Relaxed surfaces of K2Ag8MnAl5F28 (P4/m)

Miller indices refer to the conventional cell with roughly a = 7.1 Å, c = 10.9 Å. A slab's termination, or an adsorbate's site, needn't be the most stable one. Unless it was free, the lattice is the bulk crystal's, which may come from another functional.

A (001) slab (8 Ag, 5 Al, 28 F, 2 K and 1 Mn atoms, net moment 4 μB), relaxed in r2SCAN+rVV10 with the first 24 atoms held:
44
Lattice="7.1356 0 0 0 7.1356 0 0 0 26.4673" pbc="T T F"
Ag 4.942 1.786 6.919
Ag 2.194 5.35 6.919
F 3.568 3.568 7.477
F 2.353 0.263 7.961
F 6.882 2.323 7.969
F 0.253 4.812 7.969
F 4.783 6.873 7.961
K 0 0 9.23
Al 0 3.568 9.22
Al 3.568 0 9.251
F 4.015 1.797 9.282
F 1.805 3.139 9.259
Al 3.568 3.568 9.288
F 5.331 3.997 9.259
F 3.121 5.338 9.282
F 2.334 0.309 10.511
F 6.826 2.334 10.511
F 0.309 4.801 10.511
F 4.801 6.826 10.511
F 3.568 3.568 11.042
Ag 5.037 1.524 11.975
Ag 1.524 2.098 11.975
Ag 5.612 5.037 11.975
Ag 2.098 5.612 11.975
F 0 0 12.811
F 5.917 3.143 13.439
F 1.219 3.993 13.439
F 3.202 1.222 13.478
F 3.934 5.914 13.478
Mn 0 0 14.629
F 0.682 1.902 14.627
F 6.453 5.233 14.627
F 5.311 0.581 14.675
Al 0 3.568 14.687
F 1.825 6.554 14.675
Al 3.568 0 14.768
K 3.568 3.568 14.77
F 3.208 1.217 16.023
F 5.977 3.143 16.013
F 1.159 3.992 16.013
F 3.928 5.918 16.023
F 0 0 16.484
Ag 1.279 1.915 17.031
Ag 5.857 5.221 17.031

A (001) slab with CO added as an adsorbate (8 Ag, 5 Al, 1 C, 28 F, 2 K, 1 Mn and 1 O atoms, net moment 4 μB), relaxed in r2SCAN+rVV10 with the first 24 atoms held:
46
Lattice="7.1356 0 0 0 7.1356 0 0 0 26.4673" pbc="T T F"
Ag 1.299 1.916 6.919
Ag 5.837 5.219 6.919
F 0 0 7.437
F 5.969 3.152 7.948
F 1.166 3.983 7.948
F 3.198 1.221 7.973
F 3.937 5.915 7.973
Al 3.568 0 9.225
K 3.568 3.568 9.219
Mn 0 0 9.289
F 5.297 0.6 9.287
F 0.666 1.894 9.312
Al 0 3.568 9.269
F 6.47 5.242 9.312
F 1.838 6.535 9.287
F 3.169 1.211 10.531
F 5.925 3.169 10.531
F 1.211 3.967 10.531
F 3.967 5.925 10.531
F 0 0 11.086
Ag 5.037 1.524 11.992
Ag 1.524 2.098 11.992
Ag 5.612 5.037 11.992
Ag 2.098 5.612 11.992
F 3.625 3.636 12.862
F 2.341 0.303 13.439
F 6.817 2.354 13.485
F 0.272 4.844 13.506
F 4.815 6.827 13.481
F 4.039 1.826 14.623
F 1.817 3.135 14.596
Al 3.576 3.59 14.634
Al 3.568 0.024 14.714
F 3.108 5.352 14.721
K 0.004 0.024 14.767
Al 0.022 3.579 14.759
F 5.344 4.025 14.775
F 2.345 0.332 15.957
F 6.909 2.357 16.028
F 0.407 4.798 16.028
F 4.776 6.914 16.015
F 3.481 3.544 16.44
Ag 4.936 1.848 17.05
Ag 2.194 5.343 17.179
C 3.049 6.505 18.556
O 3.696 0.226 18.924

A (001) slab with CO added as an adsorbate (8 Ag, 5 Al, 1 C, 28 F, 2 K, 1 Mn and 1 O atoms, net moment 4 μB), relaxed in r2SCAN+rVV10 with the first 24 atoms held:
46
Lattice="7.1356 0 0 0 7.1356 0 0 0 26.4673" pbc="T T F"
Ag 4.942 1.786 6.919
Ag 2.194 5.35 6.919
F 3.568 3.568 7.477
F 2.353 0.263 7.961
F 6.882 2.323 7.969
F 0.253 4.812 7.969
F 4.783 6.873 7.961
K 0 0 9.23
Al 0 3.568 9.22
Al 3.568 0 9.251
F 4.015 1.797 9.282
F 1.805 3.139 9.259
Al 3.568 3.568 9.288
F 5.331 3.997 9.259
F 3.121 5.338 9.282
F 2.334 0.309 10.511
F 6.826 2.334 10.511
F 0.309 4.801 10.511
F 4.801 6.826 10.511
F 3.568 3.568 11.042
Ag 5.037 1.524 11.975
Ag 1.524 2.098 11.975
Ag 5.612 5.037 11.975
Ag 2.098 5.612 11.975
F 0.03 7.046 12.809
F 5.904 3.166 13.428
F 1.184 4.004 13.445
F 3.174 1.172 13.454
F 3.921 5.859 13.492
F 5.301 0.562 14.598
F 0.675 1.861 14.573
Mn 0.002 7.101 14.622
Al 7.125 3.533 14.703
F 1.845 6.516 14.741
K 3.559 3.522 14.756
F 6.444 5.214 14.757
Al 3.574 7.111 14.751
F 3.235 1.186 16.014
F 5.967 3.062 15.98
F 1.185 3.906 16.006
F 4.006 5.906 16.03
F 7.073 0.012 16.46
Ag 1.302 1.835 17.042
Ag 5.743 5.238 17.144
C 6.697 4.239 18.568
O 0.253 3.439 18.98

A (001) slab with CO added as an adsorbate (8 Ag, 5 Al, 1 C, 28 F, 2 K, 1 Mn and 1 O atoms, net moment 4 μB), relaxed in r2SCAN+rVV10 with the first 24 atoms held:
46
Lattice="7.1356 0 0 0 7.1356 0 0 0 26.4673" pbc="T T F"
Ag 1.299 1.916 6.919
Ag 5.837 5.219 6.919
F 0 0 7.437
F 5.969 3.152 7.948
F 1.166 3.983 7.948
F 3.198 1.221 7.973
F 3.937 5.915 7.973
Al 3.568 0 9.225
K 3.568 3.568 9.219
Mn 0 0 9.289
F 5.297 0.6 9.287
F 0.666 1.894 9.312
Al 0 3.568 9.269
F 6.47 5.242 9.312
F 1.838 6.535 9.287
F 3.169 1.211 10.531
F 5.925 3.169 10.531
F 1.211 3.967 10.531
F 3.967 5.925 10.531
F 0 0 11.086
Ag 5.037 1.524 11.992
Ag 1.524 2.098 11.992
Ag 5.612 5.037 11.992
Ag 2.098 5.612 11.992
F 3.627 3.628 12.867
F 2.32 0.297 13.458
F 6.822 2.364 13.481
F 0.278 4.851 13.481
F 4.798 6.826 13.485
F 4.01 1.812 14.63
F 1.818 3.149 14.599
Al 3.58 3.588 14.643
Al 3.553 0.01 14.724
K 7.116 0.046 14.742
Al 0.03 3.6 14.748
F 3.115 5.345 14.728
F 5.351 4.02 14.758
F 2.312 0.256 15.979
F 6.94 2.387 16.028
F 0.396 4.856 15.987
F 4.764 6.927 16.029
F 3.515 3.538 16.439
Ag 4.959 1.86 17.016
Ag 2.136 5.411 17.204
C 3.026 5.509 18.971
O 3.762 5.597 19.826

A (001) slab (8 Ag, 5 Al, 28 F, 2 K and 1 Mn atoms, net moment 4 μB), relaxed in HSE06+D4 with the first 24 atoms held:
44
Lattice="7.1356 0 0 0 7.1356 0 0 0 26.4673" pbc="T T F"
Ag 4.942 1.786 6.919
Ag 2.194 5.35 6.919
F 3.568 3.568 7.477
F 2.353 0.263 7.961
F 6.882 2.323 7.969
F 0.253 4.812 7.969
F 4.783 6.873 7.961
K 0 0 9.23
Al 0 3.568 9.22
Al 3.568 0 9.251
F 4.015 1.797 9.282
F 1.805 3.139 9.259
Al 3.568 3.568 9.288
F 5.331 3.997 9.259
F 3.121 5.338 9.282
F 2.334 0.309 10.511
F 6.826 2.334 10.511
F 0.309 4.801 10.511
F 4.801 6.826 10.511
F 3.568 3.568 11.042
Ag 5.037 1.524 11.975
Ag 1.524 2.098 11.975
Ag 5.612 5.037 11.975
Ag 2.098 5.612 11.975
F 0 0 12.892
F 3.217 1.222 13.53
F 5.919 3.155 13.494
F 1.217 3.981 13.494
F 3.919 5.914 13.53
Mn 0 0 14.702
F 5.316 0.563 14.74
F 0.667 1.9 14.703
Al 0 3.568 14.748
F 6.468 5.236 14.703
F 1.82 6.572 14.74
Al 3.568 0 14.823
K 3.568 3.568 14.838
F 3.223 1.215 16.083
F 5.972 3.164 16.077
F 1.163 3.972 16.077
F 3.913 5.921 16.083
F 0 0 16.551
Ag 1.309 1.908 17.139
Ag 5.827 5.228 17.139
